Relaxed surfaces of BeC2B2 (Pmmn)

Miller indices refer to the conventional cell with roughly a = 6.1 Å, b = 5.4 Å, c = 4.7 Å. A slab's termination, or an adsorbate's site, needn't be the most stable one. Unless it was free, the lattice is the bulk crystal's, which may come from another functional.

A (100) slab (16 B, 8 Be and 16 C atoms), relaxed in r2SCAN:
40
Lattice="4.6837 0 0 0 5.4143 0 0 0 25.1187" pbc="T T F"
Be 0.812 4.061 6.961
B 4.678 0.052 7.919
B 2.359 1.354 7.903
C 1.577 2.733 7.872
B 4.678 2.655 7.919
B 2.438 4.061 7.884
C 3.988 4.061 7.874
C 1.577 5.389 7.872
C 3.881 1.354 8.026
Be 0.853 4.061 9.182
Be 3.814 1.354 9.804
C 3.095 0.038 11.04
C 0.678 1.354 11.048
B 2.242 1.354 11.049
C 3.095 2.669 11.04
B 4.647 2.715 11.031
C 0.779 4.061 10.998
B 2.352 4.061 11.026
B 4.647 5.406 11.031
Be 3.838 1.354 12.29
Be 0.845 4.061 12.828
B 0.037 0.008 14.088
B 2.332 1.354 14.093
C 3.904 1.354 14.121
B 0.037 2.699 14.088
C 1.589 2.745 14.078
B 2.442 4.061 14.07
C 4.006 4.061 14.071
C 1.589 5.376 14.078
Be 0.869 4.061 15.314
Be 3.831 1.354 15.937
C 0.803 4.061 17.092
C 3.107 0.026 17.247
C 0.696 1.354 17.245
B 2.246 1.354 17.235
C 3.107 2.682 17.247
B 0.005 2.759 17.2
B 2.325 4.061 17.215
B 0.005 5.362 17.2
Be 3.871 1.354 18.158
